Relaxed structures: Sc2MnRh3

Films of Sc2MnRh3 were cut with (10-10) or (11-20) faces. Each has the bulk's composition, and bare surfaces. Indices refer to the conventional cell of the ordered crystal (P-3m1). On the cubic axes of the simpler crystal in which Sc and Mn aren't told apart, (10-10) is of the type {211} and (11-20) is of the type {110}. The in-plane lattice was held at the bulk's, and all atoms relaxed.

Sc2MnRh3 (P-3m1), spin-polarized, relaxed in PBEsol:
{"group": "P-3m1", "cell": {"a": 4.416, "c": 5.397}, "sites": [["Mn", "1a", 0, 0, 0], ["Rh", "1b", 0, 0, 0.5], ["Rh", "2d", "1/3", "2/3", 0.8328], ["Sc", "2d", "1/3", "2/3", 0.321]]}

The (10-10) surface of Sc2MnRh3 (P-3m1), 11.5 Å film, spin-polarized, relaxed in PBEsol:
18
Lattice="4.4157 0 0 0 5.3974 0 0 0 23.202" pbc="T T F"
Sc 0 1.695 6.52
Rh 0 4.44 6.77
Rh 2.208 2.632 7.728
Mn 2.208 5.342 7.74
Rh 0 0.904 9.029
Sc 0 3.634 9.08
Sc 2.208 1.729 10.304
Rh 2.208 4.5 10.339
Mn 0 0 11.601
Rh 0 2.699 11.601
Rh 2.208 0.898 12.863
Sc 2.208 3.668 12.898
Sc 0 1.764 14.122
Rh 0 4.493 14.173
Mn 2.208 0.056 15.462
Rh 2.208 2.765 15.475
Rh 0 0.958 16.432
Sc 0 3.702 16.682

The (10-10) surface of Sc2MnRh3 (P-3m1), 11.5 Å film, spin-polarized, relaxed in r2SCAN:
18
Lattice="4.4598 0 0 0 5.4465 0 0 0 23.202" pbc="T T F"
Sc 0 1.715 6.492
Rh 0 4.433 6.687
Rh 2.23 2.657 7.697
Mn 2.23 5.387 7.699
Rh 0 0.921 9.003
Sc 0 3.682 9.048
Sc 2.23 1.741 10.293
Rh 2.23 4.529 10.326
Mn 0 0 11.601
Rh 0 2.723 11.601
Rh 2.23 0.918 12.876
Sc 2.23 3.705 12.909
Sc 0 1.765 14.154
Rh 0 4.525 14.199
Mn 2.23 0.06 15.503
Rh 2.23 2.79 15.505
Rh 0 1.013 16.515
Sc 0 3.731 16.71

The (11-20) surface of Sc2MnRh3 (P-3m1), 8.8 Å film, spin-polarized, relaxed in PBEsol:
24
Lattice="5.3974 0 0 0 7.6482 0 0 0 19.6264" pbc="T T F"
Sc 3.672 1.308 6.418
Sc 1.726 6.34 6.418
Mn 0 3.824 6.531
Rh 0.934 1.301 6.664
Rh 2.699 3.824 6.651
Rh 4.464 6.348 6.664
Rh 2.699 0 8.641
Mn 0 0 8.695
Rh 4.498 2.532 8.689
Sc 1.748 2.556 8.74
Rh 0.899 5.117 8.689
Sc 3.649 5.092 8.74
Rh 0.899 1.293 10.938
Sc 3.649 1.268 10.886
Mn 0 3.824 10.931
Sc 1.748 6.38 10.886
Rh 4.498 6.356 10.938
Rh 2.699 3.824 10.986
Rh 2.699 0 12.975
Rh 4.464 2.523 12.963
Rh 0.934 5.125 12.963
Mn 0 0 13.096
Sc 1.726 2.516 13.209
Sc 3.672 5.132 13.209

The (11-20) surface of Sc2MnRh3 (P-3m1), 8.8 Å film, spin-polarized, relaxed in r2SCAN:
24
Lattice="5.4465 0 0 0 7.7245 0 0 0 19.6264" pbc="T T F"
Sc 3.712 1.309 6.42
Sc 1.734 6.416 6.42
Mn 0 3.862 6.46
Rh 0.965 1.305 6.615
Rh 2.723 3.862 6.614
Rh 4.482 6.42 6.615
Rh 2.723 0 8.649
Mn 0 0 8.692
Sc 1.756 2.579 8.717
Rh 4.529 2.562 8.68
Sc 3.69 5.145 8.717
Rh 0.917 5.162 8.68
Rh 0.917 1.3 10.946
Sc 3.69 1.283 10.909
Mn 0 3.862 10.934
Sc 1.756 6.441 10.909
Rh 4.529 6.425 10.946
Rh 2.723 3.862 10.977
Rh 2.723 0 13.012
Rh 4.482 2.557 13.012
Rh 0.965 5.167 13.012
Mn 0 0 13.166
Sc 1.734 2.553 13.206
Sc 3.712 5.171 13.206
